Relaxed crystal structures

Na5CuO2S (P4/mmm), relaxed in PBE:
{"group": "P4/mmm", "cell": {"a": 4.581, "c": 8.201}, "sites": [["Na", "1a", 0, 0, 0], ["Na", "4i", 0, 0.5, 0.2396], ["Cu", "1b", 0, 0, 0.5], ["O", "2g", 0, 0, 0.2797], ["S", "1c", 0.5, 0.5, 0]]}

Na5LiO3 (P-1), relaxed in PBE:
{"group": "P-1", "cell": {"a": 6.771, "b": 6.602, "c": 6.683, "alpha": 96.03, "beta": 109.83, "gamma": 63.78}, "sites": [["Li", "2i", 0.0678, 0.0676, 0.8963], ["Na", "2i", 0.3425, 1.0047, 0.624], ["Na", "2i", 0.7895, 0.6613, 0.8708], ["Na", "2i", 0.4989, 0.3005, 0.899], ["Na", "2i", 0.0694, 0.66, 0.6515], ["Na", "2i", 0.7058, 0.3366, 0.6225], ["O", "2i", 0.2041, 0.0085, 0.2156], ["O", "2i", 0.086, 0.3117, 0.7585], ["O", "2i", 0.4362, 0.6455, 0.7433]]}

Na5LiO3 (C2/m), relaxed in PBE:
{"group": "C2/m", "cell": {"a": 12.199, "b": 5.453, "c": 7.737, "beta": 108.42}, "sites": [["Li", "4g", 0, 0.2455, 0], ["Na", "4h", 0, 0.2501, 0.5], ["Na", "8j", 0.1641, 0.25, 0.325], ["Na", "8j", 0.1633, 0.2495, 0.8386], ["O", "4i", 0.1498, 0, 0.0738], ["O", "4i", -0.0011, 0.5, 0.2284], ["O", "4i", 0.1659, 0, 0.585]]}

Na5LiO3 (C2/m), relaxed in PBE:
{"group": "C2/m", "cell": {"a": 12.176, "b": 5.702, "c": 7.713, "beta": 108.39}, "sites": [["Na", "4g", 0, 0.2493, 0], ["Na", "8j", 0.1609, 0.2494, 0.3392], ["Na", "8j", 0.165, 0.25, 0.8242], ["Li", "2c", 0, 0, 0.5], ["Li", "2d", 0, 0.5, 0.5], ["O", "4i", 0.1619, 0, 0.5797], ["O", "4i", 0.1655, 0, 0.0853], ["O", "4i", 0.4997, 0, 0.2579]]}

Na4O(O2) (Pmna), relaxed in PBE:
{"group": "Pmna", "cell": {"a": 5.958, "b": 6.055, "c": 5.685}, "sites": [["Na", "4g", 0.25, 0.3383, 0.25], ["Na", "4g", 0.25, 0.8192, 0.25], ["O", "4h", 0, 0.0955, 0.0869], ["O", "2c", 0.5, 0.5, 0]]}
